Relaxed structures from a DFT study of these cases:
- a Si vacancy with added 2 H near the interface of Si3N4 on Si(001)
- a Si vacancy near the interface of Si3N4 on Si(001)

They can include metastable forms and reference structures, such as a clean host or a free molecule. Learned potentials proposed many of the starting structures, and made any amorphous part.

A periodic cell (H20N72Si162, charge -1, net moment 1 μB), relaxed in r2SCAN:
254
Lattice="11.5491 0 0 0 11.5491 0 0.5542 0.4135 28.1478" pbc="T T T"
N 6.862 3.524 0.028
Si 6.565 8.943 0.042
N 11.4 5.022 0.09
N 6.558 10.631 0.122
H 0.112 5.982 0.283
N 4.038 3.927 0.463
N 4.157 0.215 0.571
Si 9.714 0.451 0.803
Si 9.922 4.549 0.979
Si 9.721 8.463 0.97
Si 2.479 3.455 1.146
Si 5.64 3.79 1.214
Si 2.548 11.513 1.238
Si 2.812 7.717 1.329
Si 5.645 11.406 1.413
Si 5.209 7.825 1.542
Si 9.964 2.36 2.224
Si 2.123 5.654 2.346
Si 9.767 6.38 2.376
Si 5.88 5.798 2.508
Si 9.63 10.194 2.488
Si 5.988 1.908 2.58
Si 2.16 9.629 2.579
Si 2.263 1.798 2.706
Si 5.711 9.668 2.929
Si 8.03 2.15 3.732
Si 0.18 6.039 3.704
Si 0.196 2.134 3.796
Si 7.867 6.035 3.77
Si 0.095 9.867 3.777
Si 3.963 5.757 3.891
Si 7.819 9.835 3.955
Si 4.14 1.917 4.06
Si 3.836 9.72 4.224
Si 0.174 4.094 5.12
Si 7.919 4.066 5.123
Si 0.156 0.208 5.205
Si 7.883 0.255 5.233
Si 0.16 7.903 5.151
Si 7.84 7.867 5.239
Si 4.04 3.913 5.308
Si 3.942 7.684 5.323
Si 3.997 0.107 5.5
Si 9.816 4.044 6.526
Si 9.796 0.163 6.611
Si 2.055 4.014 6.573
Si 6.011 4.014 6.572
Si 2.016 7.822 6.624
Si 5.923 7.816 6.606
Si 9.792 7.828 6.55
Si 2.005 0.183 6.698
Si 6.003 0.169 6.695
Si 9.789 2.139 7.928
Si 9.784 9.734 7.941
Si 2.029 2.135 7.996
Si 5.965 2.129 7.994
Si 2.05 5.908 7.979
Si 5.958 5.912 7.975
Si 9.787 5.928 7.954
Si 2.059 9.744 7.983
Si 5.962 9.732 7.979
Si 3.995 2.133 9.311
Si 7.891 2.132 9.341
Si 4.006 5.923 9.313
Si 7.864 5.906 9.348
Si 11.694 5.92 9.342
Si 7.875 9.708 9.343
Si 11.689 9.709 9.335
Si 4.013 9.751 9.315
Si 11.668 2.139 9.352
Si 4.022 0.159 10.605
Si 7.874 11.699 10.602
Si 11.672 11.687 10.59
Si 4.001 4.036 10.717
Si 11.685 4.056 10.747
Si 4.013 7.822 10.713
Si 7.814 4.027 10.775
Si 7.858 7.793 10.754
Si 11.722 7.802 10.761
Si 5.957 0.217 11.943
Si 2.055 11.704 11.892
Si 9.78 11.658 11.967
Si 2.086 4.086 12.09
Si 9.767 4.051 12.102
Si 2.121 7.823 12.142
Si 5.91 7.782 12.125
Si 9.788 7.768 12.119
Si 5.859 3.939 12.167
Si 2.004 2.059 13.233
Si 9.757 2.042 13.281
Si 5.974 9.844 13.267
Si 2.091 9.863 13.338
Si 9.795 9.747 13.36
Si 5.713 1.967 13.484
Si 2.145 5.925 13.626
Si 5.854 5.86 13.585
Si 9.787 5.901 13.604
H 3.185 1.965 14.128
Si 7.788 1.98 14.502
Si 11.678 2.014 14.584
Si 4.066 10.138 14.578
Si 7.86 9.73 14.68
Si 11.717 9.784 14.711
Si 7.795 5.821 14.934
Si 11.755 5.925 14.992
Si 4.022 5.993 15.168
H 3.915 3.107 15.463
Si 7.872 11.711 15.934
Si 4.118 0.454 16.043
Si 4.135 8.308 15.953
Si 11.684 11.729 16.022
Si 7.856 3.7 16.063
Si 11.726 3.787 16.091
Si 7.773 7.855 16.148
Si 11.852 7.987 16.247
Si 3.981 3.918 16.708
H 9.608 9.785 17.142
Si 9.714 0.671 17.274
Si 9.8 3.146 17.272
Si 9.747 8.296 17.304
Si 2.074 0.286 17.365
Si 2.384 8.713 17.389
Si 6.036 11.697 17.383
Si 5.917 8.552 17.467
Si 6.163 3.213 17.645
Si 1.821 3.337 17.741
N 6.096 10.137 18.208
N 2.142 10.284 18.245
N 6.292 1.549 18.464
N 1.651 1.663 18.479
N 2.788 7.457 18.546
N 5.669 7.378 18.734
H 6.373 6.645 18.753
N 9.812 4 18.869
N 6.661 4.341 18.946
N 1.333 4.554 18.946
H 11.595 7.207 18.908
H 6.852 10.101 18.903
N 4.027 5.117 19.447
Si 4.192 6.851 19.404
N 11.156 9.895 19.435
Si 9.95 11.161 19.389
Si 1.372 7.359 19.535
Si 9.847 8.716 19.609
Si 8.236 4.071 19.664
Si 11.335 4.258 19.754
Si 1.271 10.173 19.771
Si 0.801 1.38 20.034
N 8.776 10.082 20.124
N 10.69 0.872 20.227
Si 6.429 1.691 20.209
Si 5.385 4.312 20.186
Si 2.472 4.916 20.265
H 10.067 1.657 20.38
N 1.66 8.761 20.545
N 7.838 2.623 20.614
N 5.12 2.716 20.703
N 0.515 2.934 20.651
N 1.755 6.36 20.82
N 1.612 11.552 20.801
H 4.016 10.255 20.871
N 9.316 7.765 20.988
H 6.156 8.69 21.01
N 8.404 5.052 21.084
N 4.173 7.188 21.187
N 10.963 5.073 21.272
N 6.007 0.57 21.507
Si 2.597 7.747 21.525
H 6.525 5.806 21.604
Si 8.37 9.222 21.592
N 5.792 5.11 21.67
Si 9.606 6.153 21.678
N 6.641 9.227 21.729
N 3.093 4.39 21.814
N 4.003 10.401 21.882
Si 11.261 3.489 22.037
Si 8.312 3.591 21.987
Si 4.901 1.803 22.153
Si 4.294 5.716 22.208
Si 2.666 11.482 22.221
Si 5.717 10.578 22.284
N 3.187 1.583 22.364
N 9.797 2.779 22.38
H 11.602 8.758 22.47
Si 2.516 3.114 22.829
H 11.033 11.574 22.797
N 11.319 7.977 23.051
N 2.423 8.086 23.115
N 0.832 3.042 23.213
N 8.975 9.54 23.232
N 9.298 6.418 23.418
N 8.001 3.807 23.703
N 5.452 2.034 23.817
Si 9.827 8.085 23.826
N 2.11 10.845 23.804
N 10.902 11.524 23.808
N 8.233 0.943 23.858
Si 9.115 2.414 23.897
N 4.226 5.95 23.918
Si 1.117 7.435 23.93
N 6.065 10.822 23.999
N 1.365 5.792 24.091
H 4.446 7.924 24.235
Si 9.238 11.079 24.176
Si 2.68 9.254 24.315
Si 6.597 0.881 24.442
N 3.09 3.53 24.373
H 0.6 5.279 24.518
Si 8.399 5.324 24.474
Si 2.832 5.204 24.743
N 4.313 8.822 24.691
Si 11.993 2.744 24.834
Si 0.809 11.54 24.77
N 7.049 6.296 24.886
Si 5.5 5.637 25.018
N 10.286 2.508 25.068
Si 4.473 2.794 25.066
N 1.417 8.436 25.327
Si 5.569 9.769 25.281
N 1.301 1.486 25.531
N 10.107 8.393 25.553
N 5.245 4.136 25.792
N 11.953 4.084 25.898
N 8.818 10.833 25.855
N 9.119 4.88 26.01
N 11.895 10.714 26.144
N 6.584 1.004 26.188
Si 10.313 3.719 26.247
N 3.932 1.728 26.313
N 6.992 8.835 26.28
Si 11.672 9.035 26.26
Si 6.776 7.071 26.444
Si 8.828 9.22 26.353
N 2.818 5.335 26.487
N 4.757 10.576 26.517
N 5.199 6.515 26.572
Si 2.312 1.714 26.937
Si 5.042 0.63 26.999
H 4.047 10.032 26.989
Si 8.007 11.932 27.031
Si 4.446 5.059 27.071
Si 1.42 4.572 27.158
H 10.268 3.248 27.628
Si 8.587 5.075 27.679
N 7.797 6.577 27.689
Si 12.001 11.074 27.824
N 9.038 1.322 27.902
N 2.059 3.177 27.935
H 2.984 8.313 28.046
N 11.607 9.245 28.027
N 2.042 11.879 27.992
H 7.756 2.97 28.122
H 8.391 7.305 28.075
N 8.848 8.996 28.063

A periodic cell (H20N72Si162, charge -1, net moment 1 μB), relaxed in r2SCAN:
254
Lattice="11.5491 0 0 0 11.5491 0 0.5542 0.4135 28.1478" pbc="T T T"
N 6.862 3.524 0.024
Si 6.562 8.944 0.04
N 11.399 5.024 0.09
N 6.556 10.632 0.117
H 0.116 5.981 0.286
N 4.041 3.926 0.461
N 4.159 0.219 0.569
Si 9.713 0.45 0.802
Si 9.92 4.552 0.977
Si 9.719 8.463 0.968
Si 2.482 3.454 1.144
Si 5.643 3.79 1.212
Si 2.551 11.514 1.235
Si 2.819 7.717 1.327
Si 5.648 11.408 1.41
Si 5.215 7.825 1.545
Si 9.967 2.361 2.221
Si 2.13 5.654 2.343
Si 9.77 6.381 2.376
Si 5.888 5.798 2.509
Si 9.633 10.194 2.487
Si 5.995 1.909 2.579
Si 2.17 9.631 2.576
Si 2.27 1.798 2.704
Si 5.722 9.67 2.929
Si 8.037 2.149 3.732
Si 0.189 6.041 3.698
Si 0.203 2.136 3.791
Si 7.875 6.035 3.774
Si 0.105 9.871 3.769
Si 3.97 5.758 3.89
Si 7.829 9.832 3.962
Si 4.148 1.917 4.059
Si 3.846 9.721 4.223
Si 0.189 4.096 5.114
Si 7.934 4.066 5.126
Si 0.178 7.908 5.138
Si 0.171 0.211 5.199
Si 7.899 0.255 5.236
Si 4.051 3.914 5.307
Si 3.953 7.684 5.322
Si 7.857 7.865 5.25
Si 4.01 0.108 5.498
Si 9.836 4.045 6.524
Si 9.825 7.83 6.549
Si 9.819 0.164 6.61
Si 2.067 4.014 6.572
Si 6.023 4.015 6.57
Si 2.026 7.825 6.619
Si 5.932 7.815 6.61
Si 2.018 0.187 6.697
Si 6.017 0.169 6.694
Si 9.829 2.14 7.927
Si 9.824 9.736 7.94
Si 2.046 2.137 7.999
Si 5.982 2.13 7.991
Si 2.059 5.913 7.973
Si 5.967 5.909 7.978
Si 9.837 5.929 7.952
Si 2.071 9.746 7.978
Si 5.974 9.734 7.982
Si 4.015 2.134 9.311
Si 7.923 2.14 9.318
Si 4.005 5.923 9.313
Si 7.903 5.94 9.313
Si 7.906 9.705 9.321
Si 4.019 9.753 9.315
Si 11.7 2.135 9.373
Si 0.184 5.889 9.374
Si 11.721 9.717 9.355
Si 4.005 0.161 10.606
Si 7.929 11.697 10.565
Si 11.729 11.695 10.626
Si 3.992 4.036 10.719
Si 7.912 4.065 10.714
Si 4.009 7.823 10.711
Si 0.235 4.021 10.807
Si 7.871 7.805 10.752
Si 11.734 7.792 10.759
Si 5.991 0.173 11.855
Si 2.092 0.2 11.982
Si 5.941 4.098 12.028
Si 9.811 11.66 11.965
Si 9.826 4.056 12.101
Si 2.119 7.786 12.144
Si 5.909 7.822 12.117
Si 9.798 7.771 12.117
Si 2.171 3.929 12.231
Si 6.031 2.088 13.183
Si 9.858 2.046 13.277
Si 2.068 9.829 13.321
Si 5.952 9.877 13.282
Si 9.79 9.751 13.358
Si 2.319 1.935 13.545
Si 2.159 5.881 13.625
Si 5.872 5.908 13.581
Si 9.809 5.907 13.604
H 4.877 2.014 14.115
Si 7.908 2.014 14.513
Si 11.787 1.985 14.573
Si 4.017 10.137 14.577
Si 7.848 9.748 14.672
Si 11.703 9.776 14.717
Si 7.809 5.852 14.926
Si 11.77 5.906 14.999
Si 4.022 5.997 15.163
H 3.926 3.125 15.452
Si 4.105 8.305 15.947
Si 7.799 11.729 15.919
Si 3.895 0.489 15.992
Si 11.605 11.721 16.034
Si 7.853 3.74 16.065
Si 11.72 3.757 16.084
Si 7.748 7.883 16.15
Si 11.834 7.974 16.247
Si 3.977 3.933 16.702
H 9.607 9.79 17.139
Si 9.638 0.672 17.28
Si 9.787 3.147 17.271
Si 9.728 8.3 17.302
Si 5.912 11.764 17.317
Si 1.979 0.254 17.379
Si 2.354 8.71 17.394
Si 5.872 8.582 17.45
Si 6.147 3.244 17.637
Si 1.805 3.324 17.739
N 6.003 10.196 18.14
N 2.103 10.267 18.266
N 6.239 1.575 18.436
N 1.617 1.652 18.484
N 2.766 7.459 18.551
N 5.643 7.432 18.744
H 6.387 6.743 18.814
N 9.806 4.003 18.866
N 6.655 4.356 18.942
N 1.329 4.545 18.948
H 11.574 7.197 18.911
H 6.739 10.194 18.856
N 4.022 5.128 19.443
Si 4.177 6.865 19.406
N 11.121 9.898 19.445
Si 9.912 11.162 19.392
Si 1.35 7.353 19.539
Si 9.815 8.717 19.608
Si 8.228 4.074 19.658
Si 11.329 4.256 19.754
Si 1.235 10.164 19.788
Si 0.774 1.376 20.038
N 8.74 10.079 20.124
N 10.66 0.876 20.218
Si 6.405 1.697 20.188
Si 5.379 4.324 20.183
Si 2.468 4.916 20.26
H 10.04 1.663 20.37
N 7.823 2.62 20.597
N 1.623 8.751 20.558
N 5.109 2.727 20.699
N 0.499 2.931 20.654
N 1.743 6.352 20.82
N 1.579 11.547 20.813
H 3.995 10.259 20.866
N 9.294 7.763 20.988
H 6.133 8.69 21.012
N 8.393 5.047 21.082
N 4.156 7.192 21.189
N 10.951 5.072 21.271
N 5.987 0.572 21.489
Si 2.577 7.742 21.528
H 6.517 5.814 21.61
Si 8.346 9.219 21.593
N 5.783 5.12 21.669
Si 9.593 6.15 21.676
N 6.618 9.224 21.733
N 3.087 4.39 21.811
N 3.985 10.404 21.878
Si 11.246 3.489 22.037
Si 8.298 3.584 21.979
Si 4.888 1.807 22.144
Si 4.283 5.719 22.208
Si 2.649 11.484 22.22
Si 5.699 10.582 22.277
N 3.174 1.585 22.357
N 9.783 2.773 22.373
H 11.592 8.748 22.461
Si 2.504 3.116 22.825
H 11.027 11.566 22.796
N 11.309 7.975 23.051
N 2.412 8.084 23.118
N 0.82 3.046 23.212
N 8.961 9.538 23.23
N 9.287 6.416 23.415
N 7.991 3.805 23.698
N 5.442 2.035 23.809
Si 9.816 8.083 23.824
N 2.101 10.845 23.805
N 10.893 11.52 23.806
N 8.223 0.942 23.853
Si 9.105 2.413 23.893
N 4.216 5.95 23.918
Si 1.106 7.435 23.933
N 6.051 10.826 23.993
N 1.356 5.792 24.096
H 4.436 7.925 24.234
Si 9.228 11.077 24.172
Si 2.671 9.254 24.315
Si 6.588 0.883 24.436
N 3.08 3.53 24.37
H 0.591 5.278 24.521
Si 8.389 5.322 24.469
Si 2.824 5.203 24.744
N 4.304 8.823 24.69
Si 11.986 2.743 24.834
Si 0.799 11.539 24.77
N 7.041 6.296 24.882
Si 5.492 5.638 25.015
N 10.278 2.509 25.063
Si 4.465 2.794 25.06
N 1.409 8.436 25.329
Si 5.561 9.771 25.276
N 1.293 1.485 25.531
N 10.1 8.393 25.551
N 5.238 4.135 25.787
N 11.946 4.08 25.902
N 8.811 10.833 25.851
N 9.112 4.88 26.004
N 11.886 10.714 26.145
N 6.58 1.006 26.183
Si 10.304 3.718 26.243
N 3.927 1.728 26.309
N 6.986 8.835 26.277
Si 11.664 9.036 26.26
Si 6.77 7.071 26.44
Si 8.822 9.22 26.35
N 2.814 5.333 26.487
N 4.754 10.578 26.515
N 5.194 6.514 26.57
Si 2.308 1.712 26.936
Si 5.04 0.632 26.996
H 4.043 10.035 26.987
Si 8.004 11.933 27.026
Si 4.443 5.057 27.069
Si 1.416 4.57 27.159
H 10.252 3.248 27.625
Si 8.585 5.077 27.675
N 7.793 6.578 27.684
Si 11.999 11.073 27.824
N 9.037 1.319 27.9
N 2.058 3.175 27.936
H 2.993 8.314 28.044
N 11.605 9.244 28.026
N 2.041 11.877 27.99
H 7.759 2.97 28.119
H 8.386 7.306 28.071
N 8.845 8.997 28.061

A periodic cell (H20N72Si162), relaxed in r2SCAN:
254
Lattice="11.5491 0 0 0 11.5491 0 0.5542 0.4135 28.1478" pbc="T T T"
N 6.869 3.519 0.025
Si 6.567 8.941 0.041
N 11.405 5.02 0.097
N 6.556 10.629 0.115
H 0.113 5.982 0.283
N 4.048 3.922 0.462
N 4.164 0.216 0.57
Si 9.717 0.444 0.805
Si 9.924 4.547 0.978
Si 9.724 8.459 0.969
Si 2.489 3.448 1.145
Si 5.651 3.784 1.213
Si 2.556 11.507 1.234
Si 2.829 7.705 1.33
Si 5.653 11.402 1.411
Si 5.226 7.815 1.548
Si 9.975 2.353 2.222
Si 2.14 5.642 2.345
Si 9.778 6.374 2.38
Si 5.9 5.788 2.514
Si 9.643 10.185 2.495
Si 6.004 1.9 2.579
Si 2.18 9.62 2.575
Si 2.279 1.789 2.704
Si 5.736 9.659 2.933
Si 8.048 2.132 3.734
Si 0.199 6.026 3.7
Si 0.213 2.122 3.79
Si 7.889 6.021 3.783
Si 0.117 9.855 3.772
Si 3.98 5.743 3.892
Si 7.844 9.812 3.973
Si 4.158 1.902 4.058
Si 3.857 9.705 4.224
Si 7.947 4.046 5.13
Si 0.203 4.079 5.114
Si 0.195 7.89 5.142
Si 0.186 0.196 5.199
Si 7.915 0.238 5.241
Si 4.064 3.897 5.306
Si 3.968 7.668 5.325
Si 7.878 7.843 5.27
Si 4.023 0.093 5.499
Si 9.854 4.02 6.525
Si 9.838 0.144 6.614
Si 2.082 3.994 6.572
Si 6.035 3.993 6.571
Si 2.042 7.804 6.624
Si 5.944 7.791 6.618
Si 9.857 7.802 6.57
Si 6.03 0.149 6.695
Si 2.032 0.169 6.698
Si 9.851 2.118 7.933
Si 2.064 2.118 8.001
Si 5.998 2.109 7.993
Si 2.081 5.888 7.976
Si 5.982 5.881 7.984
Si 9.872 5.888 7.969
Si 2.088 9.728 7.979
Si 5.989 9.714 7.982
Si 9.848 9.719 7.95
Si 4.03 2.108 9.315
Si 7.942 2.122 9.316
Si 4.018 5.89 9.322
Si 7.926 5.919 9.307
Si 4.033 9.726 9.314
Si 7.923 9.685 9.319
Si 11.724 2.106 9.384
Si 0.227 5.83 9.401
Si 0.199 9.692 9.368
Si 4.029 11.683 10.606
Si 7.949 11.679 10.559
Si 11.751 11.676 10.646
Si 4.027 3.999 10.737
Si 7.951 4.049 10.707
Si 4.016 7.795 10.708
Si 7.882 7.784 10.743
Si 11.737 7.751 10.752
Si 0.295 3.952 10.863
Si 6.013 11.705 11.851
Si 5.983 4.095 12.021
Si 9.824 11.642 11.966
Si 2.129 11.662 12
Si 9.857 4.051 12.108
Si 2.116 7.711 12.124
Si 5.918 7.803 12.104
Si 9.802 7.754 12.111
Si 2.265 3.844 12.325
Si 6.087 2.083 13.16
Si 9.889 2.036 13.259
Si 2.034 9.734 13.305
Si 5.952 9.857 13.265
Si 9.78 9.733 13.352
Si 2.159 5.836 13.642
Si 5.886 5.901 13.576
Si 9.81 5.905 13.609
Si 2.329 1.766 13.675
H 4.966 2.044 14.131
Si 7.95 2.037 14.509
Si 3.986 10.073 14.52
Si 11.764 1.951 14.63
Si 7.836 9.746 14.665
Si 11.676 9.75 14.722
Si 7.81 5.874 14.933
Si 11.763 5.896 15.006
Si 4.022 5.983 15.142
H 3.947 3.125 15.511
Si 3.689 0.546 15.762
Si 4.064 8.276 15.931
Si 7.783 11.745 15.885
Si 7.857 3.766 16.061
Si 11.711 3.758 16.096
Si 11.505 11.687 16.058
Si 7.729 7.908 16.163
Si 11.809 7.962 16.259
Si 3.97 3.989 16.732
H 9.603 9.799 17.131
Si 5.857 0.335 17.199
Si 1.889 0.273 17.349
Si 9.567 0.681 17.312
Si 9.774 3.155 17.284
Si 9.709 8.311 17.319
Si 5.816 8.633 17.405
Si 2.329 8.718 17.384
Si 6.14 3.309 17.63
Si 1.797 3.349 17.748
N 5.808 10.302 17.987
N 2.103 10.296 18.23
N 6.184 1.621 18.388
N 1.601 1.669 18.462
N 2.756 7.474 18.539
N 5.608 7.562 18.765
N 9.806 4.022 18.864
N 6.655 4.39 18.94
N 1.327 4.566 18.95
H 11.565 7.214 18.915
H 6.289 10.34 18.888
H 6.441 7.037 19.012
N 4.025 5.165 19.433
Si 4.169 6.906 19.411
N 11.121 9.912 19.426
Si 9.901 11.168 19.407
Si 1.344 7.372 19.538
Si 9.814 8.729 19.623
Si 8.226 4.093 19.655
Si 11.327 4.272 19.759
Si 1.237 10.187 19.771
Si 0.771 1.391 20.033
N 8.748 10.087 20.147
N 10.66 0.893 20.2
Si 6.386 1.718 20.164
Si 5.378 4.354 20.182
Si 2.47 4.943 20.26
H 10.039 1.675 20.376
N 1.634 8.777 20.54
N 7.817 2.626 20.569
N 0.5 2.943 20.648
N 5.103 2.752 20.686
N 1.74 6.377 20.819
N 1.583 11.565 20.797
H 3.988 10.275 20.861
N 9.284 7.763 20.988
H 6.11 8.679 21.042
N 8.392 5.05 21.084
N 4.154 7.213 21.191
N 10.95 5.08 21.274
N 5.973 0.583 21.461
Si 2.575 7.768 21.526
H 6.528 5.819 21.631
Si 8.34 9.222 21.606
N 5.778 5.141 21.669
Si 9.591 6.155 21.684
N 6.61 9.238 21.732
N 3.087 4.409 21.804
N 3.979 10.416 21.874
Si 11.244 3.492 22.037
Si 8.298 3.578 21.97
Si 4.886 1.822 22.134
Si 4.279 5.738 22.214
Si 2.646 11.499 22.219
N 3.171 1.601 22.344
Si 5.692 10.597 22.275
N 9.782 2.764 22.357
H 11.588 8.779 22.493
Si 2.504 3.131 22.82
H 11.025 11.565 22.797
N 11.305 7.979 23.048
N 2.406 8.099 23.114
N 0.821 3.053 23.208
N 8.956 9.536 23.237
N 9.288 6.417 23.418
N 7.995 3.804 23.688
N 8.223 0.943 23.848
N 5.442 2.041 23.799
Si 9.816 8.083 23.831
N 2.098 10.856 23.799
N 10.89 11.519 23.807
Si 9.109 2.412 23.886
N 4.213 5.962 23.921
Si 1.105 7.442 23.932
N 6.048 10.838 23.987
N 1.356 5.8 24.096
H 4.433 7.929 24.235
Si 9.226 11.078 24.175
Si 2.67 9.265 24.314
Si 6.589 0.891 24.436
N 3.081 3.538 24.364
H 0.591 5.287 24.524
Si 8.387 5.32 24.469
Si 2.823 5.21 24.748
N 4.305 8.833 24.681
Si 11.992 2.749 24.832
Si 0.796 11.544 24.772
N 7.041 6.297 24.878
Si 5.492 5.643 25.016
N 10.283 2.515 25.052
Si 4.464 2.798 25.056
N 1.411 8.445 25.326
Si 5.563 9.777 25.273
N 1.295 1.489 25.53
N 10.102 8.395 25.554
N 5.239 4.138 25.783
N 11.948 4.084 25.903
N 8.811 10.835 25.852
N 9.11 4.877 26.001
N 11.886 10.719 26.146
N 6.583 1.012 26.182
Si 10.306 3.719 26.239
N 3.929 1.731 26.306
N 6.989 8.836 26.276
Si 11.667 9.039 26.261
Si 6.773 7.072 26.439
Si 8.824 9.222 26.353
N 2.817 5.333 26.49
N 4.755 10.583 26.511
N 5.196 6.516 26.571
Si 2.31 1.712 26.936
Si 5.043 0.636 26.995
H 4.05 10.037 26.987
Si 8.005 11.933 27.028
Si 4.448 5.056 27.07
Si 1.419 4.569 27.162
H 10.249 3.241 27.618
Si 8.588 5.075 27.674
N 7.797 6.576 27.682
Si 12.003 11.072 27.826
N 9.04 1.314 27.906
N 2.062 3.174 27.938
H 3.002 8.3 28.046
N 11.61 9.243 28.028
N 2.045 11.876 27.991
H 7.768 2.966 28.121
H 8.39 7.304 28.07
N 8.85 8.996 28.063
